Relaxed structures from a DFT study of gaseous TaCl4(StBu); name: (tert-butanethiolato)tetrachlorotantalum

They can include metastable forms and fragments. An ion may have rearranged or come apart. Learned potentials proposed many of the starting structures.

The neutral form of TaCl4(StBu) (4 C, 4 Cl, 9 H, 1 S and 1 Ta atoms, singlet), relaxed in ωB97X-D3(BJ):
19
pbc="F F F"
Ta 0.197 -1.195 2.56
Cl -1.494 -2.616 3.162
Cl 1.506 0.027 3.983
Cl 1.699 -2.951 2.657
Cl -1.331 0.544 2.496
C -1.459 0.054 -0.943
C 0.053 0.215 -0.795
C 0.743 -0.083 -2.135
C 0.456 1.605 -0.304
S 0.75 -1.101 0.316
H -1.824 0.778 -1.69
H -1.988 0.241 -0.001
H -1.712 -0.958 -1.293
H 1.837 -0.003 -2.048
H 0.4 0.648 -2.885
H 0.494 -1.092 -2.496
H 1.549 1.68 -0.196
H -0.009 1.854 0.658
H 0.131 2.354 -1.045

The cation of TaCl4(StBu) (4 C, 4 Cl, 9 H, 1 S and 1 Ta atoms, charge +1, doublet), relaxed in ωB97X-D3(BJ):
19
pbc="F F F"
Ta 0.285 -1.266 2.398
Cl 0.33 -3.182 3.494
Cl 0.613 0.428 3.812
Cl 2.404 -1.299 1.526
Cl -1.983 -1.007 2.208
C -1.493 0.302 -1.44
C -0.112 0.151 -0.786
C 1.01 0.123 -1.835
C 0.132 1.226 0.272
S -0.118 -1.545 -0.063
H -1.518 1.275 -1.955
H -2.301 0.287 -0.693
H -1.679 -0.485 -2.186
H 1.997 -0.021 -1.373
H 1.011 1.094 -2.354
H 0.846 -0.666 -2.584
H 1.119 1.123 0.748
H -0.666 1.25 1.03
H 0.125 2.212 -0.218

The anion of TaCl4(StBu) (4 C, 4 Cl, 9 H, 1 S and 1 Ta atoms, charge -1, doublet), relaxed in ωB97X-D3(BJ):
19
pbc="F F F"
Ta 0.177 -1.161 2.52
Cl -1.664 -2.566 2.876
Cl 1.619 0.056 3.91
Cl 1.636 -3.063 2.726
Cl -1.353 0.717 2.626
C -1.427 0.025 -0.862
C 0.093 0.188 -0.792
C 0.702 -0.063 -2.179
C 0.487 1.583 -0.303
S 0.833 -1.11 0.292
H -1.852 0.755 -1.574
H -1.887 0.188 0.121
H -1.691 -0.988 -1.205
H 1.8 0.025 -2.15
H 0.312 0.675 -2.902
H 0.452 -1.073 -2.543
H 1.584 1.679 -0.253
H 0.075 1.783 0.695
H 0.102 2.35 -1.001

The neutral form of TaCl3(StBu) (4 C, 3 Cl, 9 H, 1 S and 1 Ta atoms, doublet), relaxed in ωB97X-D3(BJ):
18
pbc="F F F"
Ta 1.524 2.009 1.082
Cl 3.428 2.284 2.312
Cl -0.224 2.391 2.516
Cl 1.758 3.256 -0.825
C -1.062 -1.124 0.901
C -0.15 -0.613 -0.216
C 0.113 -1.708 -1.252
C -0.748 0.624 -0.886
S 1.492 -0.204 0.545
H -1.238 -0.345 1.658
H -0.619 -1.998 1.402
H -2.037 -1.425 0.48
H -0.838 -2.02 -1.715
H 0.573 -2.592 -0.783
H 0.785 -1.35 -2.046
H -0.09 1.013 -1.677
H -1.72 0.371 -1.341
H -0.948 1.43 -0.158

The cation of TaCl3(StBu) (4 C, 3 Cl, 9 H, 1 S and 1 Ta atoms, charge +1, singlet), relaxed in ωB97X-D3(BJ):
18
pbc="F F F"
Ta 1.593 1.961 1.151
Cl 3.483 2.127 2.285
Cl -0.164 2.442 2.429
Cl 1.637 3.303 -0.626
C -1.057 -1.093 0.914
C -0.191 -0.602 -0.241
C 0.125 -1.713 -1.241
C -0.771 0.627 -0.932
S 1.507 -0.184 0.517
H -1.252 -0.299 1.65
H -0.601 -1.951 1.427
H -2.026 -1.418 0.501
H -0.822 -2.039 -1.7
H 0.583 -2.584 -0.749
H 0.792 -1.362 -2.041
H -0.107 1.006 -1.721
H -1.725 0.341 -1.403
H -1.004 1.437 -0.22

The anion of TaCl3(StBu) (4 C, 3 Cl, 9 H, 1 S and 1 Ta atoms, charge -1, triplet), relaxed in ωB97X-D3(BJ):
18
pbc="F F F"
Ta -1.58 1.973 -1.112
Cl -1.461 4.358 -1.07
Cl -3.426 0.994 0.028
Cl -1.729 1.366 -3.407
C -0.087 -1 -0.836
C 0.552 -0.251 0.337
C -0.169 -0.607 1.641
C 2.038 -0.611 0.439
S 0.44 1.571 0.07
H 0.364 -0.703 -1.794
H -1.172 -0.806 -0.893
H 0.036 -2.092 -0.709
H -1.232 -0.328 1.582
H 0.279 -0.069 2.491
H -0.101 -1.693 1.839
H 2.563 -0.365 -0.498
H 2.519 -0.047 1.254
H 2.164 -1.691 0.639
